Relaxed structures: P2/c GdTaO4(001) on F-43m GaAs(110)

3 cells of GdTaO4(001) on 4 of GaAs(110), with [010] along [001]; the film is strained by +3.6% and +3.4% in the plane and −2.2% along its normal. The learned potential PET-MAD placed the film on the substrate, for up to three pairs of terminations. DFT then relaxed up to 6 Å on each side of the interface, with the rest of the substrate held and the rest of the film rigid, and the same atoms of each slab alone.

The strained slab of P2/c GdTaO4(001) alone (21 Gd, 84 O and 21 Ta atoms), relaxed in r2SCAN+rVV10:
126
Lattice="0 5.6497 0 -15.9798 0 0 0 0 32" pbc="T T F"
O -7.217 0.041 7.097
O -12.573 5.358 7.101
O -3.576 5.607 7.246
O -4.29 2.628 7.317
O -14.602 2.029 7.449
O -9.335 2.296 7.392
Gd -5.399 4.383 8.124
Ta -13.396 0.856 8.238
Ta -8.138 1.137 8.219
Gd -10.816 3.859 8.238
Ta -3.353 1.418 8.303
Gd -0.046 3.633 8.367
O -1.532 2.016 8.718
O -12.082 2.101 8.875
O -6.849 2.319 8.938
O -9.503 0.073 9.297
O -14.789 5.538 9.33
O -1.634 4.961 9.599
O -4.249 0.353 9.685
O -12.319 5.101 9.69
O -7.026 5.254 9.673
O -4.173 3.159 9.864
O -9.644 3.121 10.035
O -14.935 2.973 10.093
Gd -0.482 1.126 10.75
Gd -11.06 1.226 10.78
Gd -5.908 1.372 10.823
Ta -13.708 4.311 10.82
Ta -3 4.325 10.795
Ta -8.403 4.392 10.75
O -12.536 3.05 11.548
O -1.877 3.022 11.537
O -7.264 3.15 11.573
O -9.789 5.053 12.035
O -12.737 0.075 12.117
O -7.417 0.127 12.123
O -2.026 0.105 12.111
O -15.11 5.013 12.052
O -4.36 4.926 12.172
O -15.328 2.009 12.643
O -10.002 2.009 12.643
O -4.675 2.009 12.643
Ta -14.087 0.798 13.388
Ta -8.761 0.798 13.388
Ta -3.434 0.798 13.388
Gd -11.423 3.876 13.392
Gd -6.096 3.876 13.392
Gd -0.77 3.876 13.392
O -12.841 2.008 14.133
O -7.515 2.008 14.133
O -2.188 2.008 14.133
O -15.437 0.115 14.705
O -10.111 0.115 14.705
O -4.784 0.115 14.705
O -13.053 4.995 14.662
O -7.726 4.995 14.662
O -2.4 4.995 14.662
O -15.649 3.102 15.231
O -10.322 3.102 15.231
O -4.996 3.102 15.231
Gd -11.745 1.233 15.975
Gd -6.418 1.233 15.975
Gd -1.091 1.233 15.975
Ta -14.404 4.31 15.976
Ta -9.077 4.31 15.976
Ta -3.751 4.31 15.976
O -13.161 3.1 16.719
O -7.834 3.1 16.719
O -2.507 3.1 16.719
O -13.372 0.116 17.247
O -8.045 0.116 17.247
O -2.719 0.116 17.247
O -15.755 4.991 17.294
O -10.428 4.991 17.294
O -5.102 4.991 17.294
O -15.97 2.009 17.815
O -10.643 2.009 17.815
O -5.316 2.009 17.815
Ta -14.729 0.798 18.56
Ta -9.402 0.798 18.56
Ta -4.075 0.798 18.56
Gd -12.064 3.876 18.564
Gd -6.737 3.876 18.564
Gd -1.411 3.876 18.564
O -13.483 2.008 19.305
O -8.156 2.008 19.305
O -2.83 2.008 19.305
O -10.759 0.095 19.826
O -5.432 0.095 19.826
O -0.105 0.095 19.826
O -13.706 5.012 19.86
O -8.38 5.012 19.86
O -3.053 5.012 19.86
O -10.937 3.06 20.357
O -5.611 3.06 20.357
O -0.284 3.06 20.357
Gd -12.375 1.2 21.148
Gd -7.048 1.2 21.148
Gd -1.722 1.2 21.148
Ta -15.093 4.298 21.129
Ta -9.767 4.298 21.129
Ta -4.44 4.298 21.129
O -13.834 3.059 21.864
O -8.507 3.059 21.864
O -3.181 3.059 21.864
O -11.131 5.071 22.269
O -5.805 5.071 22.269
O -0.478 5.071 22.269
O -13.927 0.019 22.575
O -8.6 0.019 22.575
O -3.274 0.019 22.575
O -11.353 2.129 22.993
O -6.026 2.129 22.993
O -0.7 2.129 22.993
Gd -12.646 3.825 23.574
Gd -7.32 3.825 23.574
Gd -1.993 3.825 23.574
Ta -15.237 1.04 23.693
Ta -9.911 1.04 23.693
Ta -4.584 1.04 23.693
O -14.099 2.278 24.478
O -8.772 2.278 24.478
O -3.446 2.278 24.478
O -15.96 5.544 24.864
O -10.634 5.544 24.864
O -5.307 5.544 24.864
